Relaxed structures from a DFT study of EtOH adsorbed on bare C54-TiSi2(001)

They can include metastable forms and reference structures, such as a clean host or a free molecule. Learned potentials proposed many of the starting structures, and made any amorphous part.

A slab (2 C, 6 H, 1 O, 64 Si and 32 Ti atoms), relaxed in r2SCAN+rVV10 with the first 48 atoms held:
105
Lattice="12.5473 0 0 -1.763 12.492 0 0 0 27" pbc="T T F"
Si 4.962 0.254 5
Ti 2.242 0.781 5
Si 12.07 1.307 5
Si 9.447 1.816 5
Ti 6.727 2.342 5
Si 4.008 2.869 5
Si 1.384 3.377 5
Ti 11.212 3.904 5
Si 8.493 4.43 5
Si 5.869 4.939 5
Ti 3.15 5.465 5
Si 0.43 5.992 5
Si 10.354 6.5 5
Ti 7.635 7.027 5
Si 4.915 7.553 5
Si 2.292 8.062 5
Ti -0.428 8.588 5
Si 9.4 9.115 5
Si 6.776 9.623 5
Ti 4.057 10.15 5
Si 1.337 10.676 5
Si -1.286 11.184 5
Ti 8.542 11.711 5
Si 5.822 12.238 5
Ti 0 0 7.127
Si 9.828 0.527 7.127
Si 7.204 1.035 7.127
Ti 4.485 1.562 7.127
Si 1.765 2.088 7.127
Si 11.689 2.596 7.127
Ti 8.97 3.123 7.127
Si 6.25 3.65 7.127
Si 3.627 4.158 7.127
Ti 0.907 4.684 7.127
Si 10.735 5.211 7.127
Si 8.112 5.719 7.127
Ti 5.392 6.246 7.127
Si 2.673 6.773 7.127
Si 0.049 7.281 7.127
Ti 9.877 7.808 7.127
Si 7.157 8.334 7.127
Si 4.534 8.842 7.127
Ti 1.815 9.369 7.127
Si -0.905 9.896 7.127
Si 9.019 10.404 7.127
Ti 6.299 10.931 7.127
Si 3.58 11.457 7.127
Si 0.956 11.965 7.127
Ti 6.277 0.001 9.248
Ti -0.878 6.246 9.245
Ti 8.087 9.368 9.247
Si 3.534 0.58 9.29
Si 0.905 1.085 9.276
Ti 10.755 1.561 9.343
Si 8.064 2.054 9.261
Si 5.431 2.543 9.288
Ti 2.698 3.122 9.252
Si -0.03 3.684 9.323
Si 9.889 4.189 9.258
Ti 7.182 4.685 9.348
Si 4.484 5.183 9.259
Si 1.852 5.665 9.293
Si 8.934 6.823 9.29
Si 6.301 7.318 9.261
Ti 3.603 7.809 9.349
Si 0.905 8.303 9.265
Si 10.823 8.79 9.287
Si 5.353 9.948 9.29
Si 2.723 10.441 9.262
Ti 0.025 10.929 9.335
Si 9.882 11.425 9.261
Si 7.245 11.912 9.29
Si 11.261 0.03 11.389
Ti 8.596 0.731 11.384
Si 10.221 3.072 11.378
Si 7.709 3.163 11.398
Ti 5.049 3.869 11.382
Ti 9.342 5.509 11.387
Si 6.661 6.215 11.396
Si 4.145 6.291 11.394
Ti 1.443 6.98 11.389
Ti 5.761 8.642 11.388
Si 3.07 9.333 11.395
Si 0.555 9.424 11.398
Ti 10.415 10.1 11.39
Ti 2.175 11.76 11.394
Si -0.518 12.408 11.372
Si 5.848 1.179 11.47
Si 3.17 1.944 11.458
Ti 0.388 2.378 11.512
Si 2.308 4.326 11.466
Si -0.472 5.089 11.467
Si 11.238 7.451 11.455
Si 8.509 8.182 11.467
Si 7.682 10.542 11.473
Si 4.911 11.313 11.472
O 0.41 2.417 13.647
H 1.192 2.889 13.963
H 11.085 1.877 14.174
H 11.258 4.348 14.467
C 11.944 2.322 14.678
C 11.617 3.678 15.25
H 12.304 1.625 15.439
H -0.054 4.131 15.719
H 10.841 3.581 16.012

A slab (2 C, 6 H, 1 O, 64 Si and 32 Ti atoms), relaxed in r2SCAN+rVV10 with the first 48 atoms held:
105
Lattice="12.5473 0 0 -1.763 12.492 0 0 0 27" pbc="T T F"
Si 4.962 0.254 5
Ti 2.242 0.781 5
Si 12.07 1.307 5
Si 9.447 1.816 5
Ti 6.727 2.342 5
Si 4.008 2.869 5
Si 1.384 3.377 5
Ti 11.212 3.904 5
Si 8.493 4.43 5
Si 5.869 4.939 5
Ti 3.15 5.465 5
Si 0.43 5.992 5
Si 10.354 6.5 5
Ti 7.635 7.027 5
Si 4.915 7.553 5
Si 2.292 8.062 5
Ti -0.428 8.588 5
Si 9.4 9.115 5
Si 6.776 9.623 5
Ti 4.057 10.15 5
Si 1.337 10.676 5
Si -1.286 11.184 5
Ti 8.542 11.711 5
Si 5.822 12.238 5
Ti 0 0 7.127
Si 9.828 0.527 7.127
Si 7.204 1.035 7.127
Ti 4.485 1.562 7.127
Si 1.765 2.088 7.127
Si 11.689 2.596 7.127
Ti 8.97 3.123 7.127
Si 6.25 3.65 7.127
Si 3.627 4.158 7.127
Ti 0.907 4.684 7.127
Si 10.735 5.211 7.127
Si 8.112 5.719 7.127
Ti 5.392 6.246 7.127
Si 2.673 6.773 7.127
Si 0.049 7.281 7.127
Ti 9.877 7.808 7.127
Si 7.157 8.334 7.127
Si 4.534 8.842 7.127
Ti 1.815 9.369 7.127
Si -0.905 9.896 7.127
Si 9.019 10.404 7.127
Ti 6.299 10.931 7.127
Si 3.58 11.457 7.127
Si 0.956 11.965 7.127
Ti 6.277 0 9.248
Ti -0.878 6.245 9.245
Ti 8.087 9.367 9.248
Si 3.534 0.579 9.29
Si 0.903 1.087 9.275
Ti 10.755 1.561 9.344
Si 8.065 2.054 9.261
Si 5.432 2.543 9.287
Ti 2.698 3.122 9.252
Si -0.031 3.686 9.325
Si 9.89 4.188 9.259
Ti 7.182 4.686 9.348
Si 4.483 5.183 9.259
Si 1.852 5.665 9.293
Si 8.935 6.823 9.291
Si 6.3 7.318 9.261
Ti 3.603 7.808 9.349
Si 0.905 8.304 9.265
Si 10.823 8.79 9.286
Si 5.353 9.948 9.29
Si 2.723 10.441 9.262
Ti 0.026 10.928 9.334
Si 9.882 11.423 9.259
Si 7.246 11.912 9.29
Si 11.26 0.026 11.386
Ti 8.597 0.732 11.384
Si 10.22 3.072 11.379
Si 7.707 3.163 11.396
Ti 5.048 3.869 11.381
Ti 9.345 5.509 11.39
Si 6.66 6.214 11.396
Si 4.143 6.29 11.395
Ti 1.443 6.981 11.388
Ti 5.76 8.641 11.388
Si 3.068 9.332 11.396
Si 0.554 9.428 11.401
Ti 10.414 10.098 11.388
Ti 2.176 11.761 11.393
Si -0.514 12.409 11.369
Si 5.85 1.177 11.471
Si 3.176 1.945 11.457
Ti 0.387 2.374 11.511
Si 2.302 4.326 11.464
Si -0.475 5.091 11.473
Si 11.238 7.453 11.452
Si 8.508 8.181 11.468
Si 7.68 10.541 11.475
Si 4.914 11.312 11.472
O 0.396 2.449 13.646
H 1.242 2.793 13.96
H 11.368 1.313 14.2
H -0.891 12.415 14.484
C 12.255 1.718 14.69
C 0.578 0.628 15.263
H 11.938 2.438 15.448
H 1.482 1.042 15.718
H 0.032 0.086 16.037

A slab (2 C, 6 H, 1 O, 64 Si and 32 Ti atoms), relaxed in r2SCAN+rVV10 with the first 48 atoms held:
105
Lattice="12.5473 0 0 -1.763 12.492 0 0 0 27" pbc="T T F"
Si 4.962 0.254 5
Ti 2.242 0.781 5
Si 12.07 1.307 5
Si 9.447 1.816 5
Ti 6.727 2.342 5
Si 4.008 2.869 5
Si 1.384 3.377 5
Ti 11.212 3.904 5
Si 8.493 4.43 5
Si 5.869 4.939 5
Ti 3.15 5.465 5
Si 0.43 5.992 5
Si 10.354 6.5 5
Ti 7.635 7.027 5
Si 4.915 7.553 5
Si 2.292 8.062 5
Ti -0.428 8.588 5
Si 9.4 9.115 5
Si 6.776 9.623 5
Ti 4.057 10.15 5
Si 1.337 10.676 5
Si -1.286 11.184 5
Ti 8.542 11.711 5
Si 5.822 12.238 5
Ti 0 0 7.127
Si 9.828 0.527 7.127
Si 7.204 1.035 7.127
Ti 4.485 1.562 7.127
Si 1.765 2.088 7.127
Si 11.689 2.596 7.127
Ti 8.97 3.123 7.127
Si 6.25 3.65 7.127
Si 3.627 4.158 7.127
Ti 0.907 4.684 7.127
Si 10.735 5.211 7.127
Si 8.112 5.719 7.127
Ti 5.392 6.246 7.127
Si 2.673 6.773 7.127
Si 0.049 7.281 7.127
Ti 9.877 7.808 7.127
Si 7.157 8.334 7.127
Si 4.534 8.842 7.127
Ti 1.815 9.369 7.127
Si -0.905 9.896 7.127
Si 9.019 10.404 7.127
Ti 6.299 10.931 7.127
Si 3.58 11.457 7.127
Si 0.956 11.965 7.127
Ti 6.27 -0.001 9.248
Ti 2.698 3.125 9.246
Ti 8.083 9.37 9.242
Si 3.542 0.581 9.288
Si 0.897 1.074 9.255
Ti 10.759 1.558 9.342
Si 8.061 2.051 9.261
Si 5.433 2.545 9.289
Si -0.039 3.704 9.286
Si 9.88 4.188 9.266
Ti 7.181 4.682 9.346
Si 4.484 5.173 9.261
Si 1.849 5.668 9.29
Ti 11.662 6.248 9.252
Si 8.932 6.823 9.29
Si 6.301 7.306 9.259
Ti 3.603 7.807 9.347
Si 0.896 8.299 9.254
Si 10.813 8.807 9.328
Si 5.355 9.95 9.287
Si 2.719 10.437 9.259
Si 9.876 11.407 9.28
Si 7.251 11.912 9.291
Ti 0.029 10.93 9.352
Si 11.318 0.077 11.389
Ti 8.611 0.736 11.392
Ti 0.372 2.396 11.389
Si 10.228 3.067 11.399
Si 7.715 3.162 11.394
Ti 5.027 3.852 11.389
Ti 9.34 5.51 11.391
Si 6.639 6.193 11.396
Si 4.124 6.278 11.394
Ti 1.449 6.983 11.39
Si 8.479 8.153 11.436
Ti 5.737 8.619 11.379
Si 3.099 9.337 11.399
Si 0.591 9.415 11.366
Ti 2.198 11.764 11.379
Si -0.457 12.488 11.374
Si 5.879 1.18 11.472
Si 3.114 1.954 11.474
Si 2.28 4.31 11.468
Si -0.448 5.035 11.454
Si 11.265 7.391 11.49
Ti 10.378 10.1 11.505
Si 7.609 10.545 11.453
Si 4.946 11.316 11.471
O 10.692 10.018 13.624
H 11.151 9.201 13.865
H 9.174 11.191 14.269
H 8.439 8.826 14.527
C 9.834 10.447 14.714
C 9.064 9.289 15.293
H 10.467 10.937 15.458
H 9.738 8.533 15.705
H 8.422 9.64 16.103

A slab (2 C, 6 H, 1 O, 64 Si and 32 Ti atoms), relaxed in r2SCAN+rVV10 with the first 48 atoms held:
105
Lattice="12.5473 0 0 -1.763 12.492 0 0 0 27" pbc="T T F"
Si 4.962 0.254 5
Ti 2.242 0.781 5
Si 12.07 1.307 5
Si 9.447 1.816 5
Ti 6.727 2.342 5
Si 4.008 2.869 5
Si 1.384 3.377 5
Ti 11.212 3.904 5
Si 8.493 4.43 5
Si 5.869 4.939 5
Ti 3.15 5.465 5
Si 0.43 5.992 5
Si 10.354 6.5 5
Ti 7.635 7.027 5
Si 4.915 7.553 5
Si 2.292 8.062 5
Ti -0.428 8.588 5
Si 9.4 9.115 5
Si 6.776 9.623 5
Ti 4.057 10.15 5
Si 1.337 10.676 5
Si -1.286 11.184 5
Ti 8.542 11.711 5
Si 5.822 12.238 5
Ti 0 0 7.127
Si 9.828 0.527 7.127
Si 7.204 1.035 7.127
Ti 4.485 1.562 7.127
Si 1.765 2.088 7.127
Si 11.689 2.596 7.127
Ti 8.97 3.123 7.127
Si 6.25 3.65 7.127
Si 3.627 4.158 7.127
Ti 0.907 4.684 7.127
Si 10.735 5.211 7.127
Si 8.112 5.719 7.127
Ti 5.392 6.246 7.127
Si 2.673 6.773 7.127
Si 0.049 7.281 7.127
Ti 9.877 7.808 7.127
Si 7.157 8.334 7.127
Si 4.534 8.842 7.127
Ti 1.815 9.369 7.127
Si -0.905 9.896 7.127
Si 9.019 10.404 7.127
Ti 6.299 10.931 7.127
Si 3.58 11.457 7.127
Si 0.956 11.965 7.127
Ti 6.278 0.001 9.247
Ti 2.699 3.123 9.244
Ti 8.086 9.367 9.247
Si 3.535 0.579 9.288
Si 0.907 1.084 9.278
Si 8.065 2.055 9.26
Si 5.429 2.542 9.287
Si -0.03 3.687 9.327
Si 9.887 4.194 9.253
Ti 7.181 4.686 9.347
Si 4.483 5.186 9.259
Si 1.854 5.668 9.294
Ti -0.878 6.245 9.252
Si 8.934 6.825 9.29
Si 6.299 7.319 9.261
Ti 3.603 7.81 9.345
Si 0.905 8.303 9.266
Si 10.822 8.789 9.284
Si 5.352 9.948 9.29
Si 2.723 10.441 9.261
Ti 0.025 10.933 9.344
Si 9.885 11.419 9.257
Si 7.243 11.912 9.289
Ti 10.755 1.562 9.353
Si 11.246 0.007 11.38
Ti 8.587 0.728 11.38
Si 3.184 1.94 11.446
Si 10.199 3.083 11.363
Si 7.691 3.157 11.399
Ti 5.051 3.874 11.38
Ti 9.329 5.508 11.389
Si 6.655 6.213 11.394
Si 4.141 6.298 11.393
Ti 1.442 6.98 11.392
Ti 5.758 8.641 11.389
Si 3.072 9.33 11.395
Si 0.56 9.424 11.4
Ti 10.413 10.096 11.388
Ti 2.174 11.758 11.391
Si -0.532 12.419 11.39
Si 5.841 1.178 11.47
Ti 0.406 2.39 11.494
Si 2.322 4.329 11.454
Si -0.493 5.106 11.493
Si 11.223 7.461 11.451
Si 8.505 8.182 11.467
Si 7.673 10.538 11.474
Si 4.905 11.314 11.472
O 0.141 2.527 13.624
H -0.078 3.455 13.803
H 1.179 0.983 14.415
H 2.011 2.543 14.521
C 1.048 2.04 14.648
C 0.458 2.254 16.018
H 12.047 1.743 16.114
H 0.311 3.318 16.221
H 1.139 1.864 16.776

A slab (2 C, 6 H, 1 O, 64 Si and 32 Ti atoms), relaxed in rev-vdW-DF2 with the first 48 atoms held:
105
Lattice="12.6175 0 0 -1.7729 12.5619 0 0 0 27.1512" pbc="T T F"
Si 4.99 0.255 5.028
Ti 2.255 0.785 5.028
Si 12.138 1.314 5.028
Si 9.5 1.826 5.028
Ti 6.765 2.355 5.028
Si 4.03 2.885 5.028
Si 1.392 3.396 5.028
Ti 11.275 3.926 5.028
Si 8.541 4.455 5.028
Si 5.902 4.967 5.028
Ti 3.168 5.496 5.028
Si 0.432 6.026 5.028
Si 10.412 6.536 5.028
Ti 7.678 7.066 5.028
Si 4.942 7.595 5.028
Si 2.305 8.107 5.028
Ti -0.43 8.636 5.028
Si 9.453 9.166 5.028
Si 6.814 9.677 5.028
Ti 4.08 10.207 5.028
Si 1.344 10.736 5.028
Si -1.293 11.247 5.028
Ti 8.59 11.777 5.028
Si 5.855 12.306 5.028
Ti 0 0 7.167
Si 9.883 0.53 7.167
Si 7.244 1.041 7.167
Ti 4.51 1.571 7.167
Si 1.775 2.1 7.167
Si 11.755 2.611 7.167
Ti 9.02 3.141 7.167
Si 6.285 3.67 7.167
Si 3.647 4.181 7.167
Ti 0.912 4.71 7.167
Si 10.795 5.24 7.167
Si 8.157 5.751 7.167
Ti 5.422 6.281 7.167
Si 2.688 6.811 7.167
Si 0.049 7.322 7.167
Ti 9.932 7.852 7.167
Si 7.197 8.381 7.167
Si 4.559 8.892 7.167
Ti 1.825 9.421 7.167
Si -0.91 9.951 7.167
Si 9.069 10.462 7.167
Ti 6.334 10.992 7.167
Si 3.6 11.521 7.167
Si 0.961 12.032 7.167
Ti 6.312 0 9.3
Si 3.561 0.578 9.338
Si 0.906 1.085 9.33
Si 8.112 2.072 9.313
Si 5.455 2.56 9.336
Ti 2.713 3.139 9.305
Si 9.94 4.206 9.311
Si 4.513 5.217 9.311
Si 1.854 5.7 9.343
Ti -0.884 6.283 9.297
Si 8.991 6.859 9.338
Si 6.332 7.352 9.314
Si 0.914 8.357 9.317
Si 10.876 8.844 9.336
Ti 8.132 9.421 9.3
Si 5.39 10 9.339
Si 2.735 10.492 9.315
Si 9.94 11.496 9.313
Si 7.279 11.983 9.339
Ti 10.816 1.57 9.384
Si -0.024 3.703 9.377
Ti 7.222 4.712 9.393
Ti 3.623 7.852 9.393
Ti 0.025 10.99 9.378
Ti 8.638 0.745 11.438
Si 10.289 3.071 11.444
Ti 5.066 3.895 11.435
Ti 9.402 5.534 11.439
Ti 1.441 7.027 11.443
Ti 5.8 8.682 11.442
Ti 10.464 10.166 11.443
Ti 2.199 11.82 11.447
Si -0.507 12.459 11.44
Si 11.319 0.054 11.454
Si 5.873 1.196 11.532
Si 3.203 1.935 11.515
Si 7.747 3.203 11.463
Si 2.302 4.359 11.529
Si -0.467 5.119 11.534
Si 6.702 6.229 11.462
Si 4.156 6.343 11.46
Si 11.284 7.505 11.517
Si 8.572 8.217 11.529
Si 3.094 9.363 11.462
Si 0.55 9.499 11.465
Si 7.704 10.615 11.533
Si 4.961 11.366 11.534
Ti 0.396 2.383 11.566
O 0.443 2.442 13.71
H 1.193 2.988 14.018
H 11.231 1.748 14.252
H 11.197 4.252 14.499
C 12.053 2.283 14.749
C 11.605 3.618 15.3
H -0.143 1.629 15.529
H -0.179 4.155 15.779
H 10.824 3.464 16.059

A slab (2 C, 6 H, 1 O, 64 Si and 32 Ti atoms), relaxed in vdW-DF2 with the first 48 atoms held:
105
Lattice="12.8861 0 0 -1.8106 12.8293 0 0 0 27.729" pbc="T T F"
Si 5.096 0.261 5.135
Ti 2.303 0.802 5.135
Si 12.396 1.342 5.135
Si 9.702 1.865 5.135
Ti 6.909 2.405 5.135
Si 4.116 2.946 5.135
Si 1.421 3.468 5.135
Ti 11.515 4.009 5.135
Si 8.722 4.55 5.135
Si 6.028 5.072 5.135
Ti 3.235 5.613 5.135
Si 0.442 6.154 5.135
Si 10.634 6.676 5.135
Ti 7.841 7.217 5.135
Si 5.048 7.757 5.135
Si 2.354 8.28 5.135
Ti -0.44 8.82 5.135
Si 9.654 9.361 5.135
Si 6.959 9.883 5.135
Ti 4.166 10.424 5.135
Si 1.373 10.964 5.135
Si -1.321 11.486 5.135
Ti 8.773 12.027 5.135
Si 5.979 12.568 5.135
Ti 0 0 7.319
Si 10.093 0.541 7.319
Si 7.399 1.063 7.319
Ti 4.606 1.604 7.319
Si 1.813 2.144 7.319
Si 12.005 2.666 7.319
Ti 9.212 3.207 7.319
Si 6.419 3.749 7.319
Si 3.725 4.27 7.319
Ti 0.931 4.811 7.319
Si 11.025 5.352 7.319
Si 8.331 5.873 7.319
Ti 5.538 6.415 7.319
Si 2.745 6.956 7.319
Si 0.05 7.478 7.319
Ti 10.144 8.019 7.319
Si 7.35 8.559 7.319
Si 4.656 9.081 7.319
Ti 1.864 9.622 7.319
Si -0.929 10.163 7.319
Si 9.262 10.685 7.319
Ti 6.469 11.226 7.319
Si 3.677 11.766 7.319
Si 0.982 12.288 7.319
Si 10.004 4.325 9.446
Si 4.671 5.304 9.428
Si 2.725 10.74 9.435
Si 3.609 0.632 9.471
Ti 11.04 1.611 9.511
Si 8.283 2.203 9.539
Si 5.597 2.579 9.473
Si 0.158 3.698 9.515
Si 1.755 5.913 9.487
Si 9.121 7.028 9.514
Si 6.479 7.44 9.532
Ti 3.694 8.021 9.537
Si 0.918 8.597 9.531
Si 11.168 9.008 9.515
Si 5.643 10.136 9.49
Si 10.257 11.722 9.457
Si 7.287 12.332 9.491
Si 0.913 1.029 9.569
Ti 2.783 3.236 9.559
Ti 7.334 4.829 9.584
Ti 11.97 6.364 9.59
Ti 8.313 9.652 9.58
Ti 0.067 11.199 9.565
Ti 4.627 12.793 9.587
Si 11.407 3.747 11.281
Si 3.978 10.114 11.445
Si 8.948 12.387 11.373
Si 3.487 6.009 11.451
Ti 8.53 0.787 11.632
Ti 5.132 3.944 11.56
Ti 9.612 5.669 11.616
Ti 1.2 7.145 11.636
Ti 6.206 8.886 11.636
Ti 10.658 10.371 11.606
Ti 2.246 12.115 11.576
Si 5.828 1.464 11.719
Si 3.356 1.782 11.687
Si 8.158 3.399 11.714
Si -0.676 12.566 11.674
Ti 0.632 2.337 11.792
Si 6.204 6.309 11.755
Si 11.383 7.894 11.757
Si 8.905 8.151 11.755
Si 1.294 9.715 11.761
Si 2.628 3.92 12.446
Si 8.205 10.295 12.528
Si 12.064 5.774 12.567
Si 4.738 12.195 12.566
O 0.178 2.227 13.943
H 12.025 0.479 14.177
H 10.314 2.331 14.171
H 0.411 3.043 14.42
C 12.168 1.377 14.775
C 10.851 2.077 15.086
H 12.724 1.118 15.678
H 10.224 1.411 15.684
H 11.011 2.995 15.658

A slab (2 C, 6 H, 1 O, 64 Si and 32 Ti atoms), relaxed in optB88-vdW with the first 48 atoms held:
105
Lattice="12.6778 0 0 -1.7814 12.6219 0 0 0 27.2808" pbc="T T F"
Si 5.014 0.257 5.052
Ti 2.265 0.789 5.052
Si 12.195 1.321 5.052
Si 9.545 1.835 5.052
Ti 6.797 2.366 5.052
Si 4.05 2.899 5.052
Si 1.398 3.412 5.052
Ti 11.329 3.945 5.052
Si 8.581 4.476 5.052
Si 5.93 4.99 5.052
Ti 3.183 5.522 5.052
Si 0.434 6.054 5.052
Si 10.462 6.568 5.052
Ti 7.714 7.1 5.052
Si 4.966 7.632 5.052
Si 2.316 8.146 5.052
Ti -0.433 8.677 5.052
Si 9.498 9.21 5.052
Si 6.847 9.723 5.052
Ti 4.099 10.256 5.052
Si 1.351 10.787 5.052
Si -1.299 11.3 5.052
Ti 8.631 11.833 5.052
Si 5.883 12.365 5.052
Ti 0 0 7.201
Si 9.93 0.532 7.201
Si 7.279 1.046 7.201
Ti 4.532 1.578 7.201
Si 1.783 2.11 7.201
Si 11.811 2.623 7.201
Ti 9.063 3.156 7.201
Si 6.315 3.688 7.201
Si 3.665 4.201 7.201
Ti 0.916 4.733 7.201
Si 10.847 5.265 7.201
Si 8.196 5.779 7.201
Ti 5.448 6.311 7.201
Si 2.701 6.843 7.201
Si 0.049 7.357 7.201
Ti 9.98 7.889 7.201
Si 7.231 8.421 7.201
Si 4.581 8.934 7.201
Ti 1.834 9.466 7.201
Si -0.914 9.999 7.201
Si 9.113 10.512 7.201
Ti 6.364 11.045 7.201
Si 3.617 11.576 7.201
Si 0.966 12.089 7.201
Si 3.575 0.559 9.338
Si 8.126 2.145 9.34
Si 5.461 2.558 9.348
Si 10.022 4.177 9.335
Ti -0.871 6.305 9.315
Si 9.039 6.867 9.345
Si 0.929 8.402 9.349
Si 2.763 10.513 9.331
Si 10.078 11.523 9.343
Si 7.185 12.14 9.327
Ti 4.553 12.619 9.343
Si 0.892 1.083 9.41
Ti 10.881 1.572 9.403
Ti 2.725 3.151 9.363
Si -0.004 3.711 9.407
Ti 7.25 4.749 9.391
Si 4.549 5.22 9.354
Si 1.879 5.742 9.362
Si 6.391 7.371 9.382
Ti 3.667 7.863 9.44
Si 10.938 8.86 9.38
Si 5.437 10.062 9.441
Ti 0.023 11.037 9.429
Ti 8.174 9.48 9.477
Si 8.67 11.992 11.237
Ti 5.097 3.823 11.441
Ti 9.563 5.495 11.441
Ti 2.112 11.803 11.427
Ti 8.402 0.855 11.469
Si 3.218 1.738 11.466
Si 10.357 2.987 11.452
Si 7.846 3.398 11.488
Si 2.243 4.511 11.534
Si -0.439 5.139 11.546
Si 6.78 6.197 11.536
Si 4.189 6.266 11.533
Ti 1.472 7.082 11.461
Ti 5.779 8.663 11.503
Si 3.136 9.431 11.482
Si 0.595 9.533 11.498
Ti 10.538 10.182 11.507
Si -0.742 12.504 11.507
Si 5.694 1.075 11.613
Ti 0.533 2.479 11.616
Si 11.459 7.532 11.568
Si 8.948 7.96 11.561
Si 4.884 11.419 11.678
Si 7.922 9.933 12.263
O 0.348 2.473 13.745
H 11.755 0.898 13.947
H 0.674 3.262 14.21
H 10.445 2.978 14.472
C 12.161 1.67 14.611
C 11.073 2.511 15.241
H 0.124 1.187 15.36
H 10.437 1.877 15.87
H 11.494 3.301 15.878

The free adsorbate (2 C, 6 H and 1 O atoms), relaxed in optB88-vdW:
9
pbc="F F F"
C -1.02 -0.043 -0.039
C 0.451 0.285 0.109
O 1.199 -0.882 -0.269
H -1.29 -0.888 0.603
H -1.249 -0.312 -1.076
H -1.634 0.82 0.241
H 0.72 1.138 -0.534
H 0.678 0.564 1.151
H 2.144 -0.681 -0.186

A slab (64 Si and 32 Ti atoms), relaxed in vdW-DF2 with the first 48 atoms held:
96
Lattice="12.8861 0 0 -1.8106 12.8293 0 0 0 27.729" pbc="T T F"
Si 5.096 0.261 5.135
Ti 2.303 0.802 5.135
Si 12.396 1.342 5.135
Si 9.702 1.865 5.135
Ti 6.909 2.405 5.135
Si 4.116 2.946 5.135
Si 1.421 3.468 5.135
Ti 11.515 4.009 5.135
Si 8.722 4.55 5.135
Si 6.028 5.072 5.135
Ti 3.235 5.613 5.135
Si 0.442 6.154 5.135
Si 10.634 6.676 5.135
Ti 7.841 7.217 5.135
Si 5.048 7.757 5.135
Si 2.354 8.28 5.135
Ti -0.44 8.82 5.135
Si 9.654 9.361 5.135
Si 6.959 9.883 5.135
Ti 4.166 10.424 5.135
Si 1.373 10.964 5.135
Si -1.321 11.486 5.135
Ti 8.773 12.027 5.135
Si 5.979 12.568 5.135
Ti 0 0 7.319
Si 10.093 0.541 7.319
Si 7.399 1.063 7.319
Ti 4.606 1.604 7.319
Si 1.813 2.144 7.319
Si 12.005 2.666 7.319
Ti 9.212 3.207 7.319
Si 6.419 3.749 7.319
Si 3.725 4.27 7.319
Ti 0.931 4.811 7.319
Si 11.025 5.352 7.319
Si 8.331 5.873 7.319
Ti 5.538 6.415 7.319
Si 2.745 6.956 7.319
Si 0.05 7.478 7.319
Ti 10.144 8.019 7.319
Si 7.35 8.559 7.319
Si 4.656 9.081 7.319
Ti 1.864 9.622 7.319
Si -0.929 10.163 7.319
Si 9.262 10.685 7.319
Ti 6.469 11.226 7.319
Si 3.677 11.766 7.319
Si 0.982 12.288 7.319
Si 4.687 5.3 9.441
Si 2.72 10.737 9.439
Si 3.609 0.63 9.481
Si 0.923 1.014 9.538
Ti 11.048 1.604 9.511
Si 8.285 2.191 9.537
Si 5.604 2.581 9.485
Si 0.103 3.714 9.495
Si 10.035 4.319 9.454
Si 1.761 5.906 9.488
Si 9.127 7.034 9.504
Si 6.471 7.44 9.535
Ti 3.698 8.021 9.528
Si 0.922 8.597 9.533
Si 11.164 9.005 9.51
Si 5.638 10.131 9.491
Si 10.256 11.717 9.456
Si 7.295 12.322 9.493
Ti 2.768 3.24 9.578
Ti 7.354 4.82 9.587
Ti 11.973 6.382 9.581
Ti 8.312 9.654 9.581
Ti 0.053 11.214 9.588
Ti 4.631 12.798 9.577
Si 11.305 3.648 11.398
Si 3.46 5.968 11.435
Si 8.972 12.38 11.392
Si 3.924 10.056 11.451
Ti 8.547 0.769 11.635
Ti 0.66 2.432 11.635
Ti 5.146 3.938 11.584
Ti 9.605 5.672 11.604
Ti 1.197 7.147 11.634
Ti 6.196 8.886 11.634
Ti 10.677 10.364 11.609
Ti 2.253 12.101 11.577
Si 5.839 1.452 11.722
Si 3.369 1.757 11.719
Si 8.238 3.379 11.716
Si 6.291 6.292 11.741
Si 8.905 8.158 11.741
Si 1.171 9.735 11.748
Si -0.809 12.649 11.714
Si 11.379 7.876 11.754
Si 2.648 3.88 12.512
Si -0.809 5.736 12.516
Si 8.204 10.296 12.515
Si 4.748 12.152 12.507
